Relaxed structures from a DFT study of Ru(CO) adsorbed on Ru(0001) precovered with 3.9 N per nm²

They can include metastable forms and reference structures, such as a clean host or a free molecule. Learned potentials proposed many of the starting structures, and made any amorphous part.

A slab (CN4ORu65), relaxed in rev-vdW-DF2 with the first 32 atoms held:
71
Lattice="10.8425 0 0 -5.4212 9.3898 0 0 0 22.5" pbc="T T F"
Ru 0 1.565 6
Ru 2.711 1.565 6
Ru 5.421 1.565 6
Ru 8.132 1.565 6
Ru -1.355 3.912 6
Ru 1.355 3.912 6
Ru 4.066 3.912 6
Ru 6.777 3.912 6
Ru -2.711 6.26 6
Ru 0 6.26 6
Ru 2.711 6.26 6
Ru 5.421 6.26 6
Ru -4.066 8.607 6
Ru -1.355 8.607 6
Ru 1.355 8.607 6
Ru 4.066 8.607 6
Ru 1.355 0.783 8.138
Ru 4.066 0.783 8.138
Ru 6.777 0.783 8.138
Ru 9.487 0.783 8.138
Ru 0 3.13 8.138
Ru 2.711 3.13 8.138
Ru 5.421 3.13 8.138
Ru 8.132 3.13 8.138
Ru -1.355 5.477 8.138
Ru 1.355 5.477 8.138
Ru 4.066 5.477 8.138
Ru 6.777 5.477 8.138
Ru -2.711 7.825 8.138
Ru 0 7.825 8.138
Ru 2.711 7.825 8.138
Ru 5.421 7.825 8.138
Ru -1.352 3.91 10.24
Ru 4.074 3.909 10.241
Ru -4.057 8.615 10.234
Ru 1.357 8.601 10.238
Ru 0.02 1.567 10.305
Ru 2.691 1.57 10.302
Ru 5.431 1.57 10.307
Ru 8.118 1.576 10.302
Ru 1.36 3.896 10.307
Ru 6.778 3.895 10.287
Ru -2.696 6.267 10.283
Ru -0.014 6.266 10.302
Ru 2.731 6.264 10.308
Ru 5.408 6.261 10.287
Ru -1.341 8.605 10.287
Ru 4.047 8.605 10.267
Ru 4.049 0.771 12.318
Ru 9.493 0.775 12.311
Ru 1.359 5.479 12.325
Ru 6.781 5.519 12.34
Ru 1.353 0.819 12.439
Ru 6.772 0.85 12.402
Ru 0.077 3.076 12.409
Ru 2.652 3.091 12.409
Ru 5.486 3.101 12.407
Ru 8.079 3.108 12.398
Ru -1.354 5.535 12.404
Ru 4.076 5.548 12.428
Ru -2.653 7.79 12.402
Ru -0.052 7.797 12.393
Ru 2.771 7.792 12.402
Ru 5.362 7.82 12.358
N -1.321 3.894 13.424
N 4.054 3.899 13.433
N 1.36 8.607 13.429
N -4.107 8.526 13.593
Ru 6.787 6.827 14.502
C -2.532 6.474 15.524
O -1.533 6.336 16.097

A slab (CN4ORu65), relaxed in rev-vdW-DF2 with the first 32 atoms held:
71
Lattice="10.8425 0 0 -5.4212 9.3898 0 0 0 22.5" pbc="T T F"
Ru 0 1.565 6
Ru 2.711 1.565 6
Ru 5.421 1.565 6
Ru 8.132 1.565 6
Ru -1.355 3.912 6
Ru 1.355 3.912 6
Ru 4.066 3.912 6
Ru 6.777 3.912 6
Ru -2.711 6.26 6
Ru 0 6.26 6
Ru 2.711 6.26 6
Ru 5.421 6.26 6
Ru -4.066 8.607 6
Ru -1.355 8.607 6
Ru 1.355 8.607 6
Ru 4.066 8.607 6
Ru 1.355 0.783 8.138
Ru 4.066 0.783 8.138
Ru 6.777 0.783 8.138
Ru 9.487 0.783 8.138
Ru 0 3.13 8.138
Ru 2.711 3.13 8.138
Ru 5.421 3.13 8.138
Ru 8.132 3.13 8.138
Ru -1.355 5.477 8.138
Ru 1.355 5.477 8.138
Ru 4.066 5.477 8.138
Ru 6.777 5.477 8.138
Ru -2.711 7.825 8.138
Ru 0 7.825 8.138
Ru 2.711 7.825 8.138
Ru 5.421 7.825 8.138
Ru -0.008 1.564 10.228
Ru 6.774 3.91 10.232
Ru 2.71 6.251 10.238
Ru -1.358 8.61 10.237
Ru 2.722 1.559 10.292
Ru 5.415 1.567 10.298
Ru 8.148 1.563 10.287
Ru -1.369 3.907 10.269
Ru 1.359 3.908 10.305
Ru 4.088 3.925 10.266
Ru -2.711 6.263 10.305
Ru 0.018 6.259 10.299
Ru 5.423 6.251 10.291
Ru -4.054 8.603 10.287
Ru 1.36 8.592 10.289
Ru 4.064 8.612 10.304
Ru 6.848 0.743 12.327
Ru -1.302 5.445 12.326
Ru 5.485 7.793 12.334
Ru 1.383 0.755 12.383
Ru 4.06 0.832 12.415
Ru 9.428 0.759 12.428
Ru 2.769 3.061 12.396
Ru 5.356 3.101 12.393
Ru 8.167 3.107 12.385
Ru -0.042 3.199 12.388
Ru 1.292 5.444 12.435
Ru 4.091 5.461 12.386
Ru 6.765 5.547 12.398
Ru -2.778 7.791 12.4
Ru 0.035 7.797 12.394
Ru 2.704 7.908 12.406
N 6.775 3.912 13.417
N 2.723 6.297 13.427
N -1.347 8.584 13.431
N 0.015 1.571 13.529
Ru 1.491 2.637 14.449
C 2.772 3.753 15.309
O 3.524 4.406 15.898

A slab (CN4ORu65), relaxed in rev-vdW-DF2 with the first 32 atoms held:
71
Lattice="10.8425 0 0 -5.4212 9.3898 0 0 0 22.5" pbc="T T F"
Ru 0 1.565 6
Ru 2.711 1.565 6
Ru 5.421 1.565 6
Ru 8.132 1.565 6
Ru -1.355 3.912 6
Ru 1.355 3.912 6
Ru 4.066 3.912 6
Ru 6.777 3.912 6
Ru -2.711 6.26 6
Ru 0 6.26 6
Ru 2.711 6.26 6
Ru 5.421 6.26 6
Ru -4.066 8.607 6
Ru -1.355 8.607 6
Ru 1.355 8.607 6
Ru 4.066 8.607 6
Ru 1.355 0.783 8.138
Ru 4.066 0.783 8.138
Ru 6.777 0.783 8.138
Ru 9.487 0.783 8.138
Ru 0 3.13 8.138
Ru 2.711 3.13 8.138
Ru 5.421 3.13 8.138
Ru 8.132 3.13 8.138
Ru -1.355 5.477 8.138
Ru 1.355 5.477 8.138
Ru 4.066 5.477 8.138
Ru 6.777 5.477 8.138
Ru -2.711 7.825 8.138
Ru 0 7.825 8.138
Ru 2.711 7.825 8.138
Ru 5.421 7.825 8.138
Ru 2.698 1.566 10.224
Ru -1.354 3.907 10.234
Ru 5.422 6.254 10.237
Ru 1.354 8.609 10.232
Ru 0.021 1.568 10.296
Ru 5.434 1.553 10.285
Ru 8.124 1.569 10.307
Ru 1.345 3.904 10.278
Ru 4.062 3.909 10.289
Ru 6.798 3.92 10.276
Ru -2.712 6.249 10.293
Ru 0.002 6.26 10.305
Ru 2.726 6.263 10.296
Ru -4.065 8.614 10.305
Ru -1.341 8.588 10.262
Ru 4.074 8.594 10.293
Ru 9.551 0.749 12.329
Ru 4.072 0.756 12.347
Ru 1.415 5.447 12.325
Ru -2.643 7.797 12.329
Ru 1.316 0.774 12.443
Ru 6.761 0.848 12.426
Ru 0.043 3.105 12.394
Ru 5.455 3.076 12.364
Ru 8.06 3.104 12.41
Ru 2.7 3.192 12.402
Ru -1.367 5.547 12.399
Ru 4.006 5.462 12.414
Ru 6.799 5.462 12.393
Ru -0.063 7.795 12.397
Ru 2.741 7.811 12.393
Ru 5.419 7.919 12.407
N -1.351 3.913 13.419
N 5.426 6.301 13.422
N 1.359 8.593 13.432
N 2.798 1.583 13.58
Ru 4.244 2.499 14.495
C 3.832 4.017 15.503
O 3.473 4.963 16.072

A slab (CN4ORu65), relaxed in rev-vdW-DF2 with the first 32 atoms held:
71
Lattice="10.8425 0 0 -5.4212 9.3898 0 0 0 22.5" pbc="T T F"
Ru 0 1.565 6
Ru 2.711 1.565 6
Ru 5.421 1.565 6
Ru 8.132 1.565 6
Ru -1.355 3.912 6
Ru 1.355 3.912 6
Ru 4.066 3.912 6
Ru 6.777 3.912 6
Ru -2.711 6.26 6
Ru 0 6.26 6
Ru 2.711 6.26 6
Ru 5.421 6.26 6
Ru -4.066 8.607 6
Ru -1.355 8.607 6
Ru 1.355 8.607 6
Ru 4.066 8.607 6
Ru 1.355 0.783 8.138
Ru 4.066 0.783 8.138
Ru 6.777 0.783 8.138
Ru 9.487 0.783 8.138
Ru 0 3.13 8.138
Ru 2.711 3.13 8.138
Ru 5.421 3.13 8.138
Ru 8.132 3.13 8.138
Ru -1.355 5.477 8.138
Ru 1.355 5.477 8.138
Ru 4.066 5.477 8.138
Ru 6.777 5.477 8.138
Ru -2.711 7.825 8.138
Ru 0 7.825 8.138
Ru 2.711 7.825 8.138
Ru 5.421 7.825 8.138
Ru -1.352 3.91 10.24
Ru 4.074 3.909 10.241
Ru -4.057 8.615 10.234
Ru 1.358 8.601 10.238
Ru 0.02 1.567 10.305
Ru 2.691 1.571 10.302
Ru 5.431 1.57 10.307
Ru 8.118 1.576 10.302
Ru 1.36 3.896 10.307
Ru 6.778 3.895 10.287
Ru -2.696 6.267 10.283
Ru -0.014 6.266 10.301
Ru 2.731 6.264 10.308
Ru 5.407 6.261 10.287
Ru -1.341 8.605 10.286
Ru 4.048 8.605 10.267
Ru 4.049 0.771 12.318
Ru 9.493 0.775 12.311
Ru 1.359 5.479 12.325
Ru 6.782 5.519 12.34
Ru 1.353 0.82 12.439
Ru 6.772 0.85 12.402
Ru 0.077 3.077 12.409
Ru 2.652 3.091 12.408
Ru 5.486 3.101 12.407
Ru 8.079 3.109 12.398
Ru -1.354 5.536 12.404
Ru 4.076 5.548 12.427
Ru -2.653 7.79 12.4
Ru -0.052 7.798 12.393
Ru 2.771 7.792 12.402
Ru 5.362 7.82 12.359
N -1.321 3.894 13.424
N 4.055 3.9 13.433
N 1.36 8.607 13.428
N -4.107 8.527 13.592
Ru 6.795 6.832 14.504
C -2.513 6.505 15.516
O -1.506 6.387 16.081

A slab (CN4ORu65), relaxed in rev-vdW-DF2 with the first 32 atoms held:
71
Lattice="10.8425 0 0 -5.4212 9.3898 0 0 0 22.5" pbc="T T F"
Ru 0 1.565 6
Ru 2.711 1.565 6
Ru 5.421 1.565 6
Ru 8.132 1.565 6
Ru -1.355 3.912 6
Ru 1.355 3.912 6
Ru 4.066 3.912 6
Ru 6.777 3.912 6
Ru -2.711 6.26 6
Ru 0 6.26 6
Ru 2.711 6.26 6
Ru 5.421 6.26 6
Ru -4.066 8.607 6
Ru -1.355 8.607 6
Ru 1.355 8.607 6
Ru 4.066 8.607 6
Ru 1.355 0.783 8.138
Ru 4.066 0.783 8.138
Ru 6.777 0.783 8.138
Ru 9.487 0.783 8.138
Ru 0 3.13 8.138
Ru 2.711 3.13 8.138
Ru 5.421 3.13 8.138
Ru 8.132 3.13 8.138
Ru -1.355 5.477 8.138
Ru 1.355 5.477 8.138
Ru 4.066 5.477 8.138
Ru 6.777 5.477 8.138
Ru -2.711 7.825 8.138
Ru 0 7.825 8.138
Ru 2.711 7.825 8.138
Ru 5.421 7.825 8.138
Ru 6.779 3.921 10.24
Ru 2.717 6.265 10.229
Ru 2.706 1.541 10.302
Ru 0.017 1.562 10.254
Ru 5.431 1.561 10.261
Ru 8.131 1.557 10.292
Ru -1.354 3.903 10.287
Ru 1.345 3.913 10.302
Ru 4.045 3.942 10.252
Ru 5.436 6.245 10.296
Ru -2.714 6.257 10.3
Ru 0.012 6.255 10.276
Ru -4.05 8.617 10.252
Ru -1.363 8.622 10.297
Ru 1.372 8.584 10.263
Ru 4.072 8.604 10.303
Ru 2.74 3.096 12.318
Ru 5.317 3.152 12.322
Ru -1.29 5.497 12.341
Ru -0.039 7.826 12.324
Ru 6.846 0.699 12.376
Ru 4.144 0.829 12.386
Ru 9.436 0.773 12.408
Ru 8.157 3.096 12.402
Ru -0.017 3.209 12.401
Ru 1.291 5.447 12.396
Ru 4.101 5.46 12.379
Ru 6.777 5.457 12.427
Ru -2.618 7.751 12.405
Ru 5.431 7.767 12.39
Ru 2.726 7.89 12.401
Ru 1.418 0.791 12.492
N 2.71 6.253 13.424
N -0.052 1.628 13.461
N 6.739 3.792 13.533
N -4.012 8.474 13.461
Ru 6.043 1.918 14.347
C 4.912 0.608 15.072
O -1.182 9.277 15.69
